Relaxed structures: Al0.5625Ga0.4375As/AlP0.625Sb0.375 on GaAs(001)

Each layer is strained to the substrate's lattice, and an alloy is one quasirandom cell.

A superlattice of the two layers (Al37As24Ga11P17Sb7), relaxed in r2SCAN:
96
Lattice="7.9917 0 0 0 7.9917 0 0 0 34.3299" pbc="T T T"
Al 7.991 0.004 0.587
Al 0 3.988 0.6
Al 3.994 0.136 0.694
Ga 3.995 3.882 0.699
As 1.969 0.024 2.071
As 6.018 0.021 2.07
As 1.969 3.968 2.08
As 6.019 3.969 2.079
Al 1.972 1.996 3.531
Ga 6.027 1.996 3.535
Ga 1.999 5.99 3.484
Ga 5.991 5.99 3.485
As 3.997 1.991 4.929
As -0.001 5.997 4.925
As 3.996 5.997 4.922
As 0.005 1.993 4.984
Ga 3.998 3.996 6.356
Ga 7.99 4.008 6.375
Al 3.998 7.989 6.367
Al 7.991 7.977 6.386
As 2.002 3.998 7.803
As 5.99 3.995 7.804
As 2.004 7.987 7.804
As 5.989 7.988 7.805
Al 1.999 1.997 9.234
Al 5.993 1.995 9.239
Al 1.999 5.992 9.234
Ga 5.99 5.99 9.238
As 0.001 1.995 10.671
As 3.995 1.993 10.67
As 0.002 5.995 10.67
As 3.992 5.998 10.667
Al 0 3.997 12.097
Ga 3.997 4.001 12.097
Al 0 7.989 12.11
Al 3.997 7.986 12.108
As 1.999 3.997 13.527
As 5.993 4.001 13.527
As 2.002 7.987 13.539
As 5.99 7.986 13.539
Al 2.013 2.003 14.955
Ga 5.976 2.005 14.957
Ga 2 5.985 14.977
Ga 5.992 5.986 14.979
As 0.003 2.011 16.354
As 3.992 2.01 16.413
As 0 5.979 16.414
As 3.996 5.981 16.421
Al 3.998 0.001 17.824
Al 7.991 0.03 17.778
Al 7.991 3.961 17.83
Al 3.998 3.993 17.871
P 1.976 0.021 19.123
P 6.016 0.02 19.125
P 1.977 3.971 19.197
P 6.015 3.972 19.199
Al 1.987 1.958 20.542
Al 6.005 1.958 20.542
Al 1.88 6.027 20.45
Al 6.112 6.027 20.452
P 0 1.946 21.889
P 3.996 1.904 21.883
P 0 6.065 21.896
Sb 3.996 6.04 21.981
Al 0 4.003 23.105
Al 3.996 3.785 23.28
Al 0 0.025 23.364
Al 3.996 0.17 23.535
P 1.945 0.08 24.816
P 6.047 0.08 24.816
Sb 1.94 3.95 24.838
Sb 6.052 3.95 24.838
Al 1.998 6.167 26.225
Al 5.994 6.167 26.225
Al 1.829 1.856 26.409
Al 6.163 1.856 26.409
P 0 1.926 27.913
Sb 3.996 1.947 27.891
Sb 0 6.027 27.889
Sb 3.996 6.046 27.9
Al 0 3.827 29.349
Al 0 0.133 29.452
Al 3.996 3.984 29.515
Al 3.996 0.008 29.619
P 1.941 3.939 30.779
P 6.051 3.939 30.779
P 1.942 0.045 30.856
P 6.05 0.046 30.855
Al 1.827 5.972 32.07
Al 6.165 5.972 32.068
Al 1.984 2.01 32.234
Al 6.006 2.01 32.234
Sb 3.997 5.987 33.52
P 0 2.006 33.585
P 3.995 2.008 33.569
P 7.991 5.981 33.576
